Relaxed surfaces of PdK8I6 (Fm-3m)

Miller indices refer to the conventional cell with roughly a = 13.8 Å. A slab's termination, or an adsorbate's site, needn't be the most stable one. Unless it was free, the lattice is the bulk crystal's, which may come from another functional.

A (100) slab (12 I, 16 K and 2 Pd atoms), relaxed in r2SCAN+rVV10 with the first 15 atoms held:
30
Lattice="9.94 0 0 0 9.94 0 0 0 26.5276" pbc="T T F"
I 4.97 0 11.719
K 2.785 2.785 11.719
K 7.155 2.785 11.719
I 0 4.97 11.719
Pd 4.97 4.97 11.719
K 2.785 7.155 11.719
K 7.155 7.155 11.719
K 4.97 4.97 14.809
K 4.97 0 15.233
I 2.485 2.485 15.233
I 7.455 2.485 15.233
K 0 4.97 15.233
I 2.485 7.455 15.233
I 7.455 7.455 15.233
K 0 0 15.658
K 0 0 7.801
I 2.432 2.432 8.211
I 7.508 2.432 8.211
I 2.432 7.508 8.211
I 7.508 7.508 8.211
K 4.97 0 8.275
K 0 4.97 8.275
K 4.97 4.97 8.559
K 2.137 2.137 18.715
K 7.803 2.137 18.715
K 2.137 7.803 18.715
K 7.803 7.803 18.715
Pd 0 0 18.78
I 4.97 0 18.775
I 0 4.97 18.775

A (111) slab (24 I, 32 K and 4 Pd atoms), relaxed in r2SCAN+rVV10:
60
Lattice="9.94 0 0 0 17.2166 0 0 0 31.7919" pbc="T T F"
I 2.624 1.882 7.901
I 7.509 9.896 7.899
I 9.844 14.388 7.887
K 9.797 11.612 9.707
K 2.155 16.105 9.695
K 0.161 2.584 10.04
K 4.906 2.787 10.04
K 5.184 11.231 9.957
K 7.259 7.441 10.066
K 7.744 15.748 10.068
K 2.594 7.267 10.179
I 7.485 4.349 11.722
Pd 4.878 8.576 11.702
I 2.554 12.917 11.7
Pd 9.896 0.052 11.755
I 9.926 8.68 11.93
I 4.962 17.144 11.855
I 2.518 4.325 12.017
I 7.488 12.852 12.056
K 0.093 14.726 13.537
K 2.147 1.188 13.619
K 7.746 1.246 13.573
K 4.995 6.129 13.625
K 7.067 9.824 13.644
K 2.784 9.958 13.561
K 9.906 5.761 13.892
K 4.931 14.323 13.888
I 9.887 2.897 15.869
I 7.437 7.131 15.922
I 2.467 7.216 15.87
I 4.917 11.45 15.923
I 2.495 15.777 15.929
I 7.465 15.787 15.863
K 9.901 0.025 17.904
K 4.936 8.586 17.9
K 2.097 4.523 18.148
K 7.754 4.389 18.231
K 0.025 8.218 18.167
K 2.776 13.101 18.219
K 7.117 13.159 18.173
K 5.063 16.838 18.255
I 2.518 1.495 19.736
I 7.488 10.022 19.775
I 4.956 5.668 19.862
I 9.932 14.42 19.937
Pd 4.926 14.295 20.037
I 7.524 1.43 20.092
Pd 9.848 5.771 20.09
I 2.515 9.998 20.07
K 7.564 7.081 21.612
K 2.289 6.906 21.726
K 2.774 15.816 21.724
K 0.214 3.116 21.835
K 9.876 11.56 21.752
K 5.131 11.763 21.752
K 4.827 2.735 22.085
K 7.125 15.459 22.097
I 2.539 4.451 23.893
I 7.594 12.465 23.89
I 4.874 17.175 23.905

A (100) slab (24 I, 32 K and 4 Pd atoms), relaxed in r2SCAN+rVV10 with the first 16 atoms held:
60
Lattice="9.94 0 0 0 19.88 0 0 0 29.6173" pbc="T T F"
K 4.97 4.97 14.809
K 4.97 14.91 14.809
K 4.97 0 15.233
I 2.485 2.485 15.233
I 7.455 2.485 15.233
K 0 4.97 15.233
I 2.485 7.455 15.233
I 7.455 7.455 15.233
K 4.97 9.94 15.233
I 2.485 12.425 15.233
I 7.455 12.425 15.233
K 0 14.91 15.233
I 2.485 17.395 15.233
I 7.455 17.395 15.233
K 0 0 15.658
K 0 9.94 15.658
K 0 0 7.635
I 2.412 2.402 8.215
I 7.528 2.402 8.215
K 0 5.113 8.197
K 4.97 9.94 8.156
K 0 14.767 8.197
I 2.412 17.478 8.215
I 7.528 17.478 8.215
K 4.97 0 8.252
I 2.569 7.365 8.254
I 7.371 7.365 8.254
I 2.569 12.515 8.254
I 7.371 12.515 8.254
K 4.97 4.939 8.436
K 4.97 14.941 8.436
K 2.777 2.795 11.608
K 7.163 2.795 11.608
K 2.777 7.182 11.602
K 7.163 7.182 11.602
K 2.777 12.698 11.602
K 7.163 12.698 11.602
K 2.777 17.085 11.608
K 7.163 17.085 11.608
I 4.97 0 11.806
I 0 4.922 11.811
Pd 4.97 4.934 11.774
I 4.97 9.94 11.82
Pd 4.97 14.946 11.774
I 0 14.958 11.811
K 2.2 2.215 18.599
K 7.74 2.215 18.599
K 2.2 17.665 18.599
K 7.74 17.665 18.599
K 2.144 7.819 18.66
K 7.796 7.819 18.66
K 2.144 12.061 18.66
K 7.796 12.061 18.66
I 4.97 9.94 18.848
I 4.97 0 18.909
I 0 4.902 18.893
Pd 0 9.94 18.85
I 0 14.978 18.893
Pd 0 0 19.018
K 0 0 21.954

A (511) slab (24 I, 32 K and 4 Pd atoms), relaxed in r2SCAN+rVV10 with the first 26 atoms held:
60
Lattice="9.94 0 0 -4.97 25.8248 0 0 0 29.0866" pbc="T T F"
K 4.97 15.419 12.106
K 2.185 2.102 12.433
K 7.755 2.102 12.433
K 0 15.304 12.514
I 0 4.782 13.191
I -2.485 17.695 13.191
I 2.485 17.695 13.191
K 2.185 7.462 13.949
K 7.755 7.462 13.949
K 4.97 20.086 13.867
K 0 19.97 14.276
Pd 0 9.565 14.543
I 4.97 9.565 14.543
I -2.485 22.477 14.543
I 2.485 22.477 14.543
K 4.97 24.984 14.811
K -2.185 11.667 15.138
K 2.185 11.667 15.138
K 0 24.868 15.22
I 2.485 1.435 15.896
I 7.455 1.435 15.896
I 0 14.347 15.896
K 0 3.826 16.572
K -2.185 17.027 16.654
K 2.185 17.027 16.654
K 4.97 3.71 16.981
I 2.293 24.578 7.89
K 5.083 1.205 8.543
K 9.685 1.036 8.789
I 2.468 3.393 9.108
I 7.376 3.594 9.258
K 4.899 5.982 9.44
K 0.002 5.862 9.931
I 2.51 8.164 10.445
I 7.379 8.136 10.459
K 2.652 23.793 11.195
K 4.968 10.553 11.27
K -2.635 23.78 11.403
K -0.016 10.484 11.543
Pd -4.922 25.719 11.685
I 4.959 0.091 11.829
I 2.54 12.994 11.837
I 7.401 13.007 11.781
I 7.433 6.113 17.135
I 2.439 6.274 17.205
Pd 0 19.094 17.223
I 4.967 19.181 17.214
K -0.236 8.703 17.588
K -2.12 21.131 17.882
K 2.112 21.149 17.862
K 5.099 8.527 18.102
I 7.348 11.017 18.392
I -0.024 23.861 18.558
K 2.795 0.781 19.388
K 7.067 0.788 19.389
I -0.05 2.779 19.908
Pd 4.927 2.794 19.916
K 2.757 4.897 20.531
K 7.047 4.933 20.568
I 4.847 7.415 21.258

A (311) slab (18 I, 24 K and 3 Pd atoms), relaxed in r2SCAN+rVV10 with the first 24 atoms held:
45
Lattice="9.94 0 0 -4.97 16.4836 0 0 0 30.2665" pbc="T T F"
K -2.185 16.006 12.018
K 2.185 16.006 12.018
I 0 1.499 12.95
Pd 4.97 1.499 12.95
I -2.485 9.74 12.95
I 2.485 9.74 12.95
K 2.785 3.475 13.882
K 7.155 3.475 13.882
K 0 11.988 14.01
K 4.97 11.807 14.394
I 4.97 5.994 15.069
I -2.485 14.236 15.069
I 2.485 14.236 15.069
K 4.97 0.181 15.745
K 0 0 16.129
K 2.785 8.513 16.257
K 7.155 8.513 16.257
I 2.485 2.248 17.188
I 7.455 2.248 17.188
I 0 10.49 17.188
Pd 4.97 10.49 17.188
K -2.785 12.466 18.12
K 2.785 12.466 18.12
K 4.97 4.496 18.248
K 2.303 7.306 8.014
K 7.637 7.306 8.014
Pd 0 9.08 8.596
I 4.97 9.328 8.723
K -2.1 11.015 9.769
K 2.1 11.015 9.769
K 4.97 3.08 10.362
I 0 13.617 10.66
I 2.492 5.323 10.752
I 7.448 5.323 10.752
K 0 7.671 11.543
K 4.97 7.531 11.965
K 0 4.102 18.749
I 2.382 6.591 19.167
I 7.558 6.591 19.167
I 4.97 14.979 19.209
K 4.97 9.001 20.011
K 0 8.955 20.324
I -2.491 11.057 21.314
I 2.491 11.057 21.314
K 4.97 13.153 22.017
